Relaxed structures from a DFT study of interstitial F in amorphous In-Ga-Zn oxide (In:Ga:Zn = 2:1:3)

They can include metastable forms and reference structures, such as a clean host or a free molecule. Learned potentials proposed many of the starting structures, and made any amorphous part.

A periodic cell (FGa12In24O90Zn36, charge -1), relaxed in r2SCAN:
163
Lattice="12.5641 0 0 0 12.5641 0 0 0 12.5641" pbc="T T T"
Zn 3.925 9.742 0.139
In 9.784 1.552 0.157
Zn 5.509 7.032 0.174
O 8.601 10.191 0.162
O 2.788 2.014 0.303
O 0.899 6.947 0.331
O 3.623 4.812 0.541
O 10.375 5.592 0.523
O 6.476 5.41 0.573
O 5.791 2.173 0.747
In 0.304 8.88 0.74
O 3.929 11.843 0.71
Zn 2.638 6.395 0.83
Ga 0.927 2.167 0.936
O 3.904 7.933 0.895
O 0.693 0.325 1.032
O 8.653 3.128 1.136
Zn 1.982 11.515 1.063
O 11.544 2.503 1.208
O 7.016 8.047 1.283
Ga 11.593 12.274 1.506
In 5.256 4.051 1.568
Zn 6.288 9.757 1.658
O 11.71 10.419 1.721
O 6.865 11.664 1.7
O 9.803 0.196 1.866
Zn 8.735 11.126 1.933
Zn 6.58 1.008 2.027
Ga 10.542 6.102 2.281
O 11.35 7.809 2.382
Zn 4.271 11.794 2.623
O 1.205 2.672 2.821
O 8.898 5.622 2.847
O 2.409 6.107 2.805
O 1.521 8.769 2.761
O 4.724 9.874 2.757
Zn 11.8 3.295 3.008
Ga 8.405 3.56 2.965
In 7.156 6.724 2.972
In 3.67 7.955 3.027
O 2.32 11.629 3.049
O 11.951 5.225 3.065
O 5.12 6.471 3.147
O 6.711 4.274 3.188
Ga 10.936 9.453 3.152
O 7.859 1.668 3.317
In 0.602 6.919 3.312
O 4.134 3.518 3.416
Zn 2.286 4.253 3.379
O 9.2 9.954 3.384
O 11.89 0.347 3.519
O 5.268 0.547 3.578
Zn 9.909 1.192 3.57
In 1.336 0.714 3.92
O 10.02 3.155 3.923
Zn 5.226 4.945 4.322
Ga 4.527 2.01 4.422
In 1.624 10.065 4.445
O 11.941 10.012 4.623
O 7.033 7.997 4.739
Zn 5.044 10.106 4.675
In 7.286 0.257 4.752
O 6.863 10.743 4.823
O 3.419 8.917 4.969
Ga 8.338 9.351 4.976
O 9.42 0.087 5.096
O 9.818 7.993 5.083
Zn 11.258 11.891 5.128
O 2.884 1.563 5.161
O 1.944 4.918 5.281
O 0.163 7.091 5.311
O 5.944 2.25 5.59
O 1.323 11.766 5.625
O 7.885 5.439 5.676
O 12.393 3.446 5.794
Zn 10.419 3.505 5.86
Zn 11.549 8.492 5.926
Ga 0.13 5.342 5.975
Zn 1.861 3.055 6.081
O 5.23 5.378 6.149
Ga 9.332 6.516 6.054
O 4.482 11.085 6.385
In 7.154 3.744 6.53
O 10.746 5.438 6.544
Zn 3.34 5.525 6.532
In 6.476 7.02 6.636
O 8.506 10.062 6.734
Zn 2.939 12.454 6.704
O 7.347 0.142 6.873
O 11.413 0.066 6.98
Zn 9.351 0.653 7.033
O 9.032 2.746 6.973
O 1.521 9.145 7.082
In 6.559 10.752 7.116
In 3.635 9.292 7.227
F 1.409 1.568 7.337
Zn 5.932 1.233 7.352
O 8.45 7.387 7.472
O 2.934 3.92 7.584
O 5.705 8.782 7.554
O 11.369 9.415 7.578
In 0.208 11.008 7.559
Zn 12.039 1.763 7.755
O 0.545 5.949 7.8
O 3.261 7.068 7.83
O 4.213 0.812 8.029
Ga 1.43 7.56 8.041
O 6.279 2.954 8.275
O 2.004 11.688 8.327
In 9.392 9.273 8.421
O 12.052 3.532 8.712
O 6.252 5.997 8.739
Zn 1.404 4.228 8.824
In 11.133 5.52 8.757
In 4.088 2.717 8.867
O 9.319 0.868 9.034
O 9.124 4.872 9.065
O 6.39 11.305 9.241
O 3.855 9.943 9.335
In 9.17 2.859 9.407
O 10.403 7.533 9.385
Zn 1.713 0.698 9.492
In 8.152 6.711 9.463
Zn 4.502 12.031 9.481
O 12.368 0.986 9.603
In 4.165 6.179 9.602
Zn 6.467 4.317 9.689
O 1.159 8.16 9.783
Zn 11.837 8.863 9.804
O 12.499 10.69 9.782
Zn 8.123 12.108 9.792
O 2.241 2.553 9.877
O 9.652 10.848 9.871
O 7.78 8.735 9.993
In 5.758 9.25 9.966
Zn 11.131 12.202 10.077
O 2.254 5.428 10.242
In 1.958 10.345 10.208
O 4.617 4.182 10.295
Zn 12.278 2.654 10.516
O 2.907 12.243 10.742
O 5.047 1.242 10.813
O 11.796 5.611 10.762
O 5.026 7.494 10.892
O 7.552 3.357 10.96
Zn 0.904 6.579 11.007
O 10.375 2.9 11.194
O 8.556 6.655 11.528
Zn 10.573 6.968 11.545
Ga 6.551 1.927 11.643
In 2.801 3.744 11.558
O 7.834 0.561 11.659
O 11.319 8.779 11.819
Zn 10.259 10.445 11.802
O 5.747 10.032 12.007
Ga 3.745 0.681 12.076
O 0.711 3.427 12.072
Zn 7.989 8.464 12.109
O 10.894 12.318 12.123
Zn 7.057 11.439 12.269
Zn 11.545 4.254 12.398
O 1.915 9.986 12.379
In 8.362 4.819 12.539

A periodic cell (FGa12In24O90Zn36, charge -1), relaxed in HSE06:
163
Lattice="12.5641 0 0 0 12.5641 0 0 0 12.5641" pbc="T T T"
Zn 3.909 9.728 0.126
In 9.8 1.552 0.168
Zn 5.499 7.03 0.18
O 8.597 10.177 0.173
O 2.782 2.005 0.28
O 0.906 6.958 0.333
O 3.608 4.793 0.546
O 6.447 5.383 0.515
O 10.36 5.588 0.516
In 0.307 8.88 0.729
O 3.921 11.843 0.708
O 5.807 2.176 0.751
Zn 2.639 6.391 0.848
Ga 0.928 2.169 0.935
O 3.9 7.933 0.912
O 0.683 0.331 1.026
Zn 1.976 11.526 1.049
O 8.66 3.131 1.124
O 11.546 2.508 1.206
O 7.008 8.035 1.284
Ga 11.596 12.271 1.514
In 5.256 4.047 1.553
Zn 6.269 9.75 1.646
O 11.719 10.416 1.719
O 6.871 11.655 1.71
O 9.812 0.197 1.869
Zn 8.743 11.12 1.939
Zn 6.572 1 2.037
Ga 10.533 6.112 2.267
O 11.344 7.812 2.385
Zn 4.265 11.789 2.618
O 1.211 2.67 2.813
O 8.885 5.645 2.826
O 2.406 6.123 2.818
O 1.512 8.768 2.757
O 4.726 9.873 2.773
Ga 8.399 3.555 2.948
Zn 11.809 3.311 3.007
O 11.951 5.24 3.026
In 7.162 6.752 2.991
In 3.667 7.956 3.035
O 2.312 11.641 3.039
O 6.715 4.28 3.155
O 5.136 6.496 3.152
Ga 10.946 9.456 3.151
O 7.851 1.66 3.327
In 0.595 6.924 3.303
O 4.146 3.525 3.405
Zn 2.299 4.259 3.382
O 9.213 9.952 3.397
O 11.902 0.352 3.525
O 5.263 0.545 3.586
Zn 9.906 1.197 3.573
In 1.341 0.715 3.916
O 10.012 3.163 3.902
Zn 5.247 4.952 4.309
Ga 4.525 2.017 4.412
In 1.626 10.077 4.415
O 11.951 10.012 4.618
In 7.296 0.232 4.741
Zn 5.047 10.093 4.689
O 7.054 7.991 4.755
O 6.87 10.734 4.835
O 3.398 8.926 4.961
Ga 8.349 9.349 4.993
O 9.422 0.088 5.096
O 2.875 1.576 5.137
O 9.815 7.997 5.111
Zn 11.27 11.901 5.134
O 1.952 4.928 5.281
O 0.156 7.086 5.292
O 5.927 2.289 5.581
O 1.332 11.753 5.613
O 7.885 5.434 5.696
Zn 10.417 3.54 5.841
O 12.387 3.486 5.761
Zn 11.556 8.496 5.923
Ga 0.14 5.358 5.977
Zn 1.846 3.066 6.071
O 5.226 5.416 6.131
Ga 9.321 6.522 6.073
O 4.484 11.073 6.396
In 7.172 3.733 6.525
Zn 3.345 5.53 6.538
O 10.743 5.46 6.56
In 6.474 7.021 6.649
Zn 2.936 12.441 6.708
O 7.318 0.142 6.845
O 8.493 10.052 6.757
O 9.036 2.756 6.944
O 11.42 0.044 6.992
Zn 9.333 0.674 7.022
O 1.538 9.132 7.12
In 6.556 10.751 7.122
In 3.635 9.291 7.233
Zn 5.916 1.253 7.32
F 1.393 1.576 7.318
O 8.435 7.384 7.485
O 5.695 8.783 7.536
O 2.923 3.921 7.575
O 11.372 9.416 7.583
In 0.214 10.992 7.561
Zn 12.041 1.728 7.794
O 0.543 5.958 7.801
O 3.269 7.059 7.858
O 4.211 0.824 8.034
Ga 1.448 7.551 8.072
O 6.261 2.97 8.251
O 1.995 11.689 8.323
In 9.397 9.27 8.427
O 12.056 3.528 8.708
In 4.075 2.733 8.841
Zn 1.407 4.237 8.826
In 11.133 5.513 8.755
O 6.257 6.001 8.765
O 9.287 0.899 9.012
O 9.133 4.865 9.077
O 6.401 11.294 9.237
O 3.86 9.941 9.337
In 9.169 2.865 9.437
O 10.398 7.533 9.378
Zn 1.725 0.697 9.497
In 8.154 6.707 9.464
Zn 4.522 12.044 9.485
O 12.378 0.979 9.63
In 4.172 6.179 9.619
Zn 6.454 4.302 9.689
O 1.162 8.154 9.801
Zn 11.845 8.855 9.81
O 12.522 10.679 9.78
Zn 8.143 12.112 9.793
O 2.252 2.554 9.873
O 9.666 10.844 9.871
O 7.768 8.726 9.993
In 5.756 9.251 9.971
Zn 11.174 12.172 10.117
In 1.97 10.345 10.198
O 4.603 4.173 10.279
O 2.264 5.426 10.25
Zn 12.28 2.661 10.515
O 2.913 12.234 10.737
O 5.066 1.213 10.834
O 11.794 5.606 10.752
O 5.01 7.508 10.894
O 7.55 3.346 10.957
Zn 0.903 6.567 11.014
O 10.38 2.881 11.199
O 8.552 6.646 11.522
Zn 10.568 6.957 11.533
In 2.798 3.738 11.554
O 7.841 0.552 11.664
Ga 6.562 1.915 11.652
O 11.32 8.772 11.821
Zn 10.246 10.432 11.81
O 5.74 10.03 12.01
Ga 3.746 0.673 12.069
O 0.712 3.426 12.073
Zn 7.975 8.456 12.107
O 10.886 12.309 12.137
Zn 7.061 11.433 12.285
Zn 11.535 4.244 12.407
O 1.908 9.989 12.368
In 8.347 4.827 12.549

A periodic cell (Ga12In24O90Zn36), relaxed in r2SCAN:
162
Lattice="12.5641 0 0 0 12.5641 0 0 0 12.5641" pbc="T T T"
In 9.739 1.535 0.105
O 8.565 10.224 0.14
Zn 5.517 7.063 0.201
O 2.778 2.037 0.316
Zn 3.985 9.782 0.312
O 3.692 4.855 0.486
O 0.896 6.931 0.454
O 10.346 5.572 0.555
In 0.317 8.914 0.718
O 5.76 2.233 0.824
O 6.535 5.501 0.781
O 3.949 11.906 0.788
O 0.654 0.316 0.875
Ga 0.913 2.148 0.905
Zn 2.669 6.396 0.885
O 3.917 7.928 0.962
O 11.525 2.497 1.137
Zn 1.99 11.579 1.145
O 8.65 3.109 1.163
O 7.003 8.13 1.309
Ga 11.593 12.29 1.489
In 5.219 4.121 1.693
O 11.657 10.423 1.667
O 9.791 0.204 1.824
O 6.884 11.717 1.812
Zn 6.354 9.808 1.87
Zn 8.773 11.122 1.903
Zn 6.579 1.099 2.103
Ga 10.509 6.096 2.31
O 11.305 7.805 2.338
O 1.539 8.808 2.694
Zn 4.232 11.912 2.713
O 1.159 2.683 2.825
O 4.656 9.935 2.755
Zn 11.78 3.342 2.86
O 8.898 5.572 2.932
O 2.399 6.078 2.883
In 7.125 6.66 2.878
Ga 8.438 3.547 2.989
O 11.927 5.254 3.142
O 5.098 6.349 3.112
In 3.705 7.905 3.093
Ga 10.896 9.449 3.095
O 2.28 11.794 3.105
In 0.581 6.968 3.189
O 6.714 4.184 3.272
O 9.145 9.878 3.347
O 11.874 0.293 3.445
O 7.879 1.67 3.425
Zn 2.237 4.236 3.439
Zn 9.943 1.149 3.563
O 4.084 3.526 3.555
O 5.299 0.587 3.73
O 10.107 3.107 3.898
In 1.199 0.832 4.136
In 1.59 10.113 4.344
Zn 5.336 4.897 4.463
O 11.91 10.013 4.548
In 7.365 0.04 4.645
Ga 4.551 2.05 4.592
O 7.086 7.848 4.721
Zn 4.953 10.149 4.68
O 6.83 10.589 4.804
O 3.36 8.931 4.972
Ga 8.335 9.229 4.958
O 9.449 12.523 5.029
O 9.865 7.912 5.077
Zn 11.28 11.826 5.107
O 0.296 7.402 5.213
O 2.899 1.542 5.349
O 1.645 4.862 5.409
O 1.285 11.72 5.629
Zn 10.826 3.306 5.746
O 7.901 5.332 5.746
O 5.841 2.521 5.824
O 0.028 2.316 5.862
Zn 11.5 8.613 5.921
Ga 0.151 5.793 6.019
Ga 9.385 6.398 5.996
O 4.994 5.697 6.093
Zn 1.793 3.014 6.201
O 10.92 5.293 6.323
In 7.628 3.467 6.444
O 4.493 11.072 6.401
Zn 3.197 5.543 6.574
Zn 3.034 12.443 6.646
In 6.515 6.968 6.668
O 8.516 9.99 6.704
O 7.359 0.125 6.759
O 9.452 2.556 6.896
Zn 9.402 0.473 7.027
O 11.359 12.406 7.005
In 6.584 10.733 7.114
In 3.683 9.235 7.212
O 1.596 9.243 7.306
Zn 6.09 1.313 7.437
O 8.54 7.292 7.447
Zn 12.097 1.601 7.625
O 2.881 3.846 7.583
O 5.731 8.768 7.576
In 0.291 10.996 7.6
O 11.43 9.352 7.663
O 0.466 6.17 7.849
O 3.207 7.069 7.924
O 4.37 0.822 8.037
O 1.957 12.098 8.204
Ga 1.446 7.677 8.251
O 6.988 2.823 8.365
In 9.401 9.211 8.407
O 12.174 3.617 8.618
O 6.264 5.993 8.742
In 11.149 5.498 8.815
In 3.997 2.608 8.919
Zn 1.421 4.29 8.879
O 9.167 4.818 8.977
O 9.32 0.765 9.053
O 6.393 11.3 9.221
O 3.824 9.998 9.319
In 9.047 2.776 9.369
O 10.407 7.496 9.434
O 12.294 1.051 9.485
In 8.187 6.662 9.465
Zn 4.479 12.008 9.469
Zn 6.478 4.261 9.573
In 4.207 6.18 9.618
Zn 1.607 0.679 9.694
Zn 11.824 8.925 9.833
O 0.043 10.751 9.794
Zn 8.119 12.038 9.843
O 2.182 2.541 9.902
O 9.677 10.771 9.859
O 1.16 8.186 9.999
O 7.762 8.696 9.967
In 5.747 9.267 9.979
Zn 11.062 12.238 10.009
O 4.619 4.132 10.161
O 2.27 5.443 10.272
Zn 12.204 2.727 10.425
In 1.999 10.295 10.355
O 11.796 5.595 10.824
O 2.907 12.236 10.777
O 5.013 1.305 10.851
O 5.032 7.5 10.921
O 7.484 3.435 11.041
O 10.32 2.896 11.131
Zn 0.898 6.536 11.127
O 8.531 6.65 11.546
In 2.784 3.747 11.58
Zn 10.552 6.972 11.576
O 7.775 0.589 11.695
Ga 6.513 1.985 11.711
O 11.321 8.787 11.819
Zn 10.249 10.458 11.808
O 0.691 3.418 12.037
O 5.701 10.096 11.978
O 10.851 12.336 12.048
Ga 3.748 0.693 12.116
Zn 7.954 8.488 12.094
Zn 6.989 11.473 12.349
Zn 11.5 4.221 12.391
O 1.963 10.016 12.48
In 8.332 4.807 12.559
